Relaxed structures from a DFT study of an N vacancy near the interface of Si3N4 on the polar faces of Al0.25Ga0.75N

They can include metastable forms and reference structures, such as a clean host or a free molecule. Learned potentials proposed many of the starting structures, and made any amorphous part.

A periodic cell (Al40Ga110H42N291Si100, net moment 1 μB), relaxed in HSE06:
583
Lattice="11.0371 11.4701 0 -11.9201 11.4701 0 -0.3003 -0.2072 23.7841" pbc="T T T"
H -4.182 10.308 0.026
H 7.298 10.311 0.016
N -1.722 12.676 0.473
N 9.755 12.673 0.475
N -0.405 18.106 0.531
N 0.023 6.609 0.605
N -2.309 4.403 0.683
N -2.752 15.885 0.675
N 0.747 3.524 0.837
N -0.92 9.676 0.838
N -7.174 11.08 0.768
N 4.301 11.078 0.76
N -4.93 13.454 0.801
N 6.548 13.451 0.799
N -8.088 14.189 0.834
N 3.391 14.192 0.827
N 0.308 14.998 0.834
N -5.837 16.501 0.764
N 5.648 16.501 0.768
N 1.681 20.373 0.845
N -1.358 21.154 0.826
N -3.175 7.372 0.931
N -6.235 8.046 0.917
N 5.24 8.044 0.915
N 2.115 8.895 0.858
N -3.618 18.846 0.918
N 3.093 5.809 0.973
N -4.009 10.423 1.012
N 7.469 10.422 1.004
N -10.284 11.888 0.958
N 1.192 11.887 0.956
N 2.658 17.28 0.962
Ga -3.178 13.972 1.242
Ga 8.299 13.967 1.244
Al -2.227 10.971 1.321
Al 9.25 10.971 1.318
Ga -1.782 19.331 1.332
Al 0.406 1.681 1.355
Ga -0.536 4.858 1.418
Ga -3.645 5.572 1.447
Ga 1.782 7.051 1.401
Ga -1.345 7.857 1.363
Al 0.836 10.189 1.426
Ga -5.382 11.747 1.422
Ga 6.093 11.744 1.417
Ga -8.557 12.366 1.435
Ga 2.919 12.368 1.428
Al -0.037 13.153 1.354
Ga -6.234 14.665 1.398
Ga 5.246 14.664 1.396
Ga -0.972 16.346 1.391
Ga -4.092 17.047 1.44
Ga 1.345 18.524 1.372
Al 0.396 21.662 1.423
Ga 2.574 4.095 1.462
Al 4.758 6.271 1.457
Ga 6.984 8.633 1.543
Ga -7.579 9.333 1.494
Ga 3.893 9.331 1.488
Ga 2.137 15.569 1.456
Al 4.321 17.742 1.455
Ga -4.492 8.633 1.55
N -2.252 10.94 3.239
N 9.225 10.937 3.235
N 0.356 1.756 3.272
N -0.519 4.839 3.327
N -1.38 7.843 3.315
N 0.858 10.078 3.334
N -0.085 13.229 3.271
N -3.129 13.988 3.251
N 8.347 13.984 3.254
N -0.958 16.319 3.304
N -1.82 19.312 3.292
N 0.418 21.546 3.329
N 2.572 4.053 3.409
N -3.654 5.547 3.371
N -6.654 6.331 3.375
N 4.824 6.33 3.377
N 1.73 7.111 3.391
N -7.582 9.323 3.42
N 3.895 9.323 3.417
N -5.394 11.677 3.37
N 6.082 11.674 3.366
N -8.427 12.425 3.382
N 3.051 12.427 3.376
N -6.26 14.793 3.357
N 5.218 14.793 3.355
N 2.132 15.526 3.402
N -4.096 17.019 3.364
N 1.289 18.584 3.369
N -4.532 8.615 3.458
N 6.946 8.614 3.451
Al 3.04 5.827 3.925
Ga -0.933 9.651 3.938
Ga -10.234 11.916 3.914
Ga 1.244 11.919 3.913
Ga -1.823 12.715 3.941
Ga 9.655 12.712 3.94
Ga -4.923 13.484 3.926
Ga 6.553 13.482 3.924
Ga -2.719 15.759 3.948
Al 2.598 17.301 3.918
Ga -1.375 21.117 3.929
Ga 0.802 3.517 3.971
Ga -2.282 4.283 3.958
Ga -0.037 6.604 4.003
Ga -3.153 7.341 3.986
Al -6.265 8.08 4.016
Al 5.213 8.08 4.012
Al 2.137 8.856 4
Ga -4.026 10.437 3.971
Ga 7.451 10.435 3.967
Ga -7.134 11.144 4.034
Ga 4.342 11.144 4.03
Ga -8.017 14.225 3.988
Ga 3.46 14.226 3.985
Ga 0.36 14.993 3.962
Al -5.833 16.527 3.974
Al 5.645 16.526 3.975
Ga -0.476 18.079 3.99
Ga -3.591 18.812 3.976
Al 1.697 20.324 3.996
N 2.557 17.313 5.846
N -1.383 1.225 5.893
N 0.774 3.54 5.924
N -2.23 4.297 5.907
N 2.999 5.84 5.851
N -3.146 7.359 5.92
N -6.287 8.128 5.895
N 5.191 8.128 5.891
N -9.314 8.85 5.897
N 2.164 8.852 5.901
N -0.944 9.652 5.888
N -4.056 10.455 5.923
N 7.421 10.453 5.918
N -10.226 11.928 5.888
N 1.252 11.932 5.888
N -1.823 12.698 5.894
N -4.931 13.427 5.899
N 6.544 13.427 5.898
N -8.024 14.218 5.929
N 3.452 14.22 5.927
N 0.333 15.014 5.918
N -2.668 15.77 5.899
N -5.812 16.511 5.859
N 5.664 16.512 5.86
N -0.473 18.028 5.94
N -3.585 18.829 5.912
N -1.385 21.119 5.88
N -0.033 6.556 5.95
N -7.109 11.127 5.985
N 4.367 11.129 5.981
Ga -2.719 2.495 6.511
Ga 2.57 4.048 6.521
Al -0.497 4.798 6.524
Ga -3.608 5.556 6.5
Ga -6.706 6.319 6.515
Ga 4.774 6.318 6.513
Al 1.722 7.092 6.489
Ga -1.367 7.873 6.535
Ga -4.504 8.645 6.506
Ga 6.975 8.642 6.501
Al -7.584 9.363 6.523
Al 3.894 9.364 6.521
Ga -10.647 10.144 6.545
Ga 0.832 10.148 6.547
Ga -2.268 10.918 6.544
Ga 9.21 10.913 6.539
Al -5.372 11.683 6.531
Al 6.105 11.681 6.527
Ga -3.158 13.968 6.511
Ga -6.251 14.727 6.531
Ga 5.225 14.727 6.53
Ga 2.127 15.521 6.519
Al -0.938 16.271 6.522
Ga -4.046 17.026 6.496
Al 1.28 18.563 6.489
Ga -1.808 19.342 6.532
Ga 0.385 1.733 6.555
Ga -8.467 12.431 6.561
Ga 3.01 12.434 6.56
Ga -0.056 13.208 6.555
N -0.488 4.786 8.419
N -3.653 5.552 8.434
N 1.727 7.094 8.379
N -4.533 8.626 8.45
N 6.945 8.622 8.445
N -7.555 9.326 8.414
N 3.923 9.326 8.41
N -5.382 11.685 8.436
N 6.094 11.683 8.431
N -0.929 16.259 8.418
N -4.092 17.021 8.432
N 1.285 18.563 8.379
N 0.416 1.694 8.524
N -2.723 2.498 8.453
N 2.611 4.002 8.48
N -6.652 6.314 8.475
N 4.828 6.312 8.472
N -1.373 7.91 8.476
N -10.633 10.186 8.517
N 0.847 10.191 8.519
N -2.267 10.914 8.496
N 9.21 10.909 8.49
N -8.496 12.466 8.522
N 2.981 12.47 8.522
N -0.024 13.17 8.526
N -3.162 13.971 8.454
N -6.287 14.751 8.488
N 5.189 14.753 8.488
N 2.17 15.477 8.48
N -1.815 19.377 8.473
Ga -2.282 4.308 9.025
Ga -0.038 6.6 9.02
Ga -3.166 7.358 9.014
Al -6.254 8.088 9.03
Al 5.223 8.086 9.025
Ga -2.721 15.778 9.028
Al -5.813 16.5 9.049
Ga -0.479 18.07 9.024
Ga -3.607 18.826 9.014
Ga -1.392 1.23 9.101
Ga 0.843 3.509 9.124
Al -5.373 5.031 9.05
Ga 3.022 5.811 9.082
Ga -9.324 8.854 9.108
Ga 2.155 8.856 9.104
Ga -4.051 10.408 9.086
Ga 7.425 10.404 9.079
Ga -7.166 11.131 9.064
Ga 4.309 11.131 9.058
Ga -1.832 12.705 9.108
Ga -4.938 13.467 9.091
Ga 6.537 13.465 9.087
Al -8.02 14.223 9.097
Al 3.455 14.227 9.099
Ga 0.402 14.985 9.128
Ga 2.581 17.284 9.089
Ga -0.918 9.693 9.187
Al -10.201 11.918 9.162
Al 1.276 11.923 9.165
Ga -1.361 21.159 9.187
N -2.285 4.311 10.948
N -5.35 4.998 10.944
N -0.017 6.637 10.944
N -3.136 7.379 10.922
N -6.262 8.083 10.918
N 5.21 8.08 10.913
N -5.791 16.466 10.943
N -0.458 18.109 10.948
N -3.578 18.846 10.922
N -1.414 1.287 11.043
N 2.965 5.835 11.028
N 7.426 10.404 11.04
N -7.209 11.043 11.005
N 4.262 11.044 10.997
N -8.014 14.227 10.994
N 3.461 14.234 10.999
N -2.723 15.78 10.952
N 2.526 17.311 11.036
N 0.818 3.487 11.12
N -9.298 8.803 11.077
N 2.178 8.806 11.072
N -4.045 10.409 11.051
N -10.231 11.914 11.083
N 1.246 11.921 11.09
N -1.85 12.764 11.051
N -4.88 13.448 11.063
N 6.593 13.445 11.057
N 0.38 14.966 11.125
N -0.92 9.753 11.206
N -1.363 21.219 11.206
Ga -0.509 4.859 11.515
Ga -0.951 16.333 11.526
Al 0.351 1.696 11.634
Al -2.694 2.574 11.563
Ga -3.618 5.62 11.579
Ga -6.694 6.271 11.557
Ga 4.781 6.265 11.552
Ga -1.381 7.898 11.592
Ga -4.491 8.594 11.569
Ga 6.981 8.589 11.56
Al -7.549 9.261 11.601
Al 3.927 9.262 11.596
Ga -5.453 11.635 11.595
Ga 6.021 11.631 11.585
Al -0.087 13.179 11.645
Al -3.132 14.047 11.578
Ga -6.251 14.694 11.627
Ga 5.227 14.696 11.626
Ga -4.059 17.085 11.581
Ga -1.823 19.365 11.601
Al 1.673 7.069 11.661
Ga 9.127 11.019 11.745
Ga -8.444 12.431 11.701
Ga 3.036 12.435 11.698
Al 1.229 18.539 11.676
Ga 2.604 4.048 11.763
Ga -2.344 11.026 11.752
Ga 2.163 15.527 11.78
Ga -10.535 10.112 11.863
Ga 0.942 10.115 11.863
H 0.23 1.473 13.209
H -0.203 12.981 13.224
H -8.215 12.583 13.283
H 3.282 12.595 13.285
N -2.539 2.937 13.367
N -0.68 5.194 13.442
N 4.999 6.095 13.45
N 6.973 8.267 13.447
N -5.818 11.492 13.43
N 5.634 11.473 13.414
N -2.971 14.412 13.384
N -3.396 5.772 13.495
N -6.461 6.105 13.454
N 1.396 7.156 13.529
N -1.484 7.815 13.486
N -4.488 8.278 13.46
N -1.123 16.668 13.454
N -3.843 17.233 13.496
N 0.95 18.623 13.549
N -1.934 19.279 13.493
N 2.948 4.25 13.636
N -7.414 8.684 13.556
N 4.053 8.683 13.55
N -6.349 14.604 13.734
N 5.125 14.606 13.725
N 2.507 15.756 13.656
N -9.899 9.825 13.813
N 1.568 9.832 13.816
N -2.891 11.473 13.812
N 8.562 11.452 13.787
H -0.019 4.525 13.865
Si -2.328 4.559 13.912
H -7.213 9.618 13.946
H 4.265 9.616 13.937
H -5.38 14.864 13.948
H 6.095 14.851 13.945
Si -2.765 16.033 13.929
H -0.458 16.004 13.877
Si -3.072 7.411 14.014
Si -5.98 7.613 14.046
Si 5.482 7.604 14.036
Si -3.529 18.875 14.005
Si -0.209 6.838 14.083
Si -0.659 18.31 14.114
Si -7.382 16.113 14.209
Si 4.109 16.124 14.209
H 0.432 2.616 14.259
Si 2.379 8.346 14.306
H 9.301 10.967 14.342
H 0.015 14.122 14.312
Si 1.947 19.811 14.313
H -2.157 10.977 14.362
Si 5.15 12.81 14.44
Si -4.516 11.194 14.493
Si 6.938 11.178 14.475
Si -6.303 12.822 14.46
Si 8.382 13.174 14.537
Si -3.071 13.197 14.571
N 0.537 3.35 14.969
N 0.117 14.866 15.011
Si 2.163 3.861 15.089
Si -10.574 10.591 15.111
Si 0.913 10.612 15.118
N 6.807 12.847 15.123
Si 1.736 15.384 15.125
N -4.65 12.861 15.153
N -10.389 12.264 15.374
N 1.083 12.287 15.376
N -1.239 22.104 15.531
N -2.283 4.295 15.575
N -0.787 10.64 15.567
N -2.713 15.785 15.596
N -1.395 1.792 15.726
N 5.682 7.647 15.748
N -2.988 7.862 15.732
N -8.554 14.2 15.7
N 2.931 14.221 15.703
N -3.462 19.326 15.711
N -0.382 6.784 15.834
N -5.772 7.66 15.758
N -4.876 10.186 15.798
N 6.572 10.174 15.78
N -7.251 11.943 15.774
N 4.209 11.94 15.767
N -1.813 13.308 15.771
N -7.25 16.311 15.94
N 4.259 16.318 15.938
N -0.83 18.265 15.867
Si -0.89 3.4 15.982
N 2.793 8.041 15.999
N -8.658 8.052 16.005
Si -1.298 14.932 16.028
Si -0.098 0.795 16.116
Si -0.533 12.279 16.143
Si -8.893 12.641 16.144
Si 2.582 12.661 16.143
H -2.448 5.075 16.192
N 1.917 5.219 16.192
H -2.878 16.575 16.203
Si -4.426 8.596 16.299
Si 7.026 8.588 16.286
N 1.504 16.732 16.256
Si -7.092 7.94 16.746
Si 4.361 7.924 16.731
Si -2.118 19.061 16.746
Si -1.626 7.599 16.751
N -10.188 10.022 16.755
N 1.334 10.061 16.758
Si -6.198 10.876 16.784
Si 5.261 10.866 16.775
Si -7.411 14.828 16.842
Si 4.097 14.828 16.831
Si 0.423 5.642 16.924
H 5.988 13.545 16.91
H -5.52 13.552 16.928
Si 3.388 5.399 17.031
Si 0.048 17.229 17.007
Si 3.002 16.88 17.05
Si -0.309 10.217 17.185
Si -0.801 21.675 17.156
N -0.423 4.125 17.423
Si -8.958 9.165 17.448
N -7.225 9.583 17.38
N 4.243 9.563 17.382
Si 2.516 9.15 17.464
N -0.855 15.694 17.469
N -6.25 13.848 17.58
N 5.255 13.845 17.558
H -4.474 6.096 17.677
H -5.113 17.536 17.693
N -1.05 8.885 17.836
N -9.335 12.826 17.787
N 2.156 12.851 17.787
N -1.623 20.394 17.79
N -0.144 0.332 17.85
N 4.013 6.706 17.929
N -0.562 11.803 17.873
N -2.52 17.913 17.944
N 3.621 18.186 17.949
N -1.909 6.473 17.986
N -4.375 8.784 18.013
N 7.082 8.776 18
N -5.075 11.611 18.041
N 6.395 11.595 18.019
N 3.455 4.019 18.051
N 3.068 15.495 18.055
H -9.894 12.09 18.189
H 1.607 12.115 18.2
N 0.161 18.227 18.441
H -3.183 13.623 18.541
Si -3.993 17.482 18.648
Si -3.396 6.052 18.685
Si -4.103 10.38 18.737
Si 7.367 10.373 18.719
Si -9.26 14.201 18.795
Si 2.249 14.223 18.795
Si -1.377 3.926 18.895
Si -1.865 15.377 18.905
N -1.799 2.245 19.01
Si -6.029 12.775 19.012
Si 5.473 12.779 18.989
N -2.269 13.694 18.975
N -3.053 4.478 19.249
Si -0.655 6.673 19.239
N 2.054 8.84 19.189
N -9.358 8.853 19.185
H 8.242 13.701 19.193
N -3.572 15.919 19.203
Si -1.353 17.997 19.229
Si -1.105 0.7 19.271
N -2.484 10.684 19.338
N 8.976 10.691 19.349
Si -1.546 12.173 19.278
Si -1.348 9.317 19.527
Si -1.815 20.78 19.488
Si 4.211 6.331 19.646
Si -4.953 8.135 19.574
Si 6.49 8.137 19.559
Si 3.841 17.769 19.667
N 1.311 3.037 19.848
N -0.418 5.064 19.818
N -6.935 11.416 19.814
N 4.552 11.435 19.801
N 0.879 14.525 19.826
Si 1.164 18.747 19.785
N -0.989 16.461 19.933
Si 1.428 7.366 20
N -8.093 13.768 19.959
N 3.405 13.787 19.966
N -6.549 16.413 20.023
N 4.996 16.404 20.025
N 2.452 5.945 20.087
N -3.945 6.882 20.11
N -6.564 7.938 20.119
N 4.874 7.956 20.094
N 2.129 17.349 20.125
N -4.435 18.344 20.1
N -1.563 7.813 20.222
N -4.824 9.766 20.176
N 6.641 9.765 20.161
N -5.534 13.989 20.222
N 5.996 13.997 20.194
N -2.031 19.257 20.17
Si -4.362 4.126 20.288
N 1.71 11.828 20.345
Si -4.832 15.557 20.294
Si -9.754 10.071 20.422
Si 1.721 10.107 20.41
N -9.778 11.798 20.365
N -0.462 21.367 20.427
Si 1.146 4.684 20.467
N -0.01 9.93 20.464
Si 0.689 16.148 20.467
Si 4.788 9.77 20.635
Si 3.345 12.228 20.647
Si -7.044 14.865 20.605
Si 4.482 14.857 20.606
Si -6.684 9.752 20.652
Si -8.145 12.213 20.654
Si 1.13 1.604 20.921
Si 0.694 13.097 20.901
H -0.82 22.179 20.948
N -0.48 0.919 21.02
H -0.37 10.734 20.991
N -0.924 12.43 20.997
Si -2.76 7.391 21.343
Si -3.237 18.856 21.318
H -0.295 19.701 21.342
N 0.25 18.842 21.396
N -8.331 9.895 21.517
N 3.145 9.921 21.491
N 0.742 7.496 21.724
H 0.17 8.339 21.677
Si -4.212 10.098 21.779
Si 7.261 10.103 21.761
N -4.13 4.353 22.036
N -3.54 11.757 22.014
N 7.933 11.758 22.016
N -4.587 15.819 22.032
N 0.76 4.849 22.183
N -1.917 6.031 22.233
N -3.286 8.749 22.206
N 8.194 8.753 22.175
N 5.531 10.164 22.243
N 0.33 16.31 22.18
N -2.382 17.51 22.211
N -5.944 10.162 22.256
H -4.349 12.309 22.316
H 7.132 12.302 22.35
N -7.852 12.421 22.332
N 3.633 12.428 22.326
N -7.429 15.128 22.265
N 4.081 15.123 22.261
Si -1.66 1.255 22.382
N 1.667 2.308 22.405
N -1.37 3.04 22.377
H -6.023 6.153 22.403
H 5.444 6.153 22.4
Si -2.107 12.737 22.378
N 1.23 13.783 22.393
N -1.816 14.517 22.384
Si -0.615 17.718 22.49
Si -0.167 6.257 22.584
Si -2.519 4.413 22.695
Si -2.972 15.887 22.686
Si -7.425 10.837 22.803
Si 4.052 10.842 22.794
Si -6.173 16.233 22.793
Si 5.325 16.234 22.797
Si 0.366 3.364 22.895
Si -8.502 13.89 22.899
Si 2.986 13.898 22.89
Si -0.074 14.831 22.894
H 1.855 8.638 23.621
H -1.279 9.442 23.601
H 1.45 20.155 23.609
H -1.705 20.931 23.589
H -3.522 7.335 23.707
H -6.502 7.889 23.682
H 4.97 7.883 23.68
H -3.971 18.801 23.693
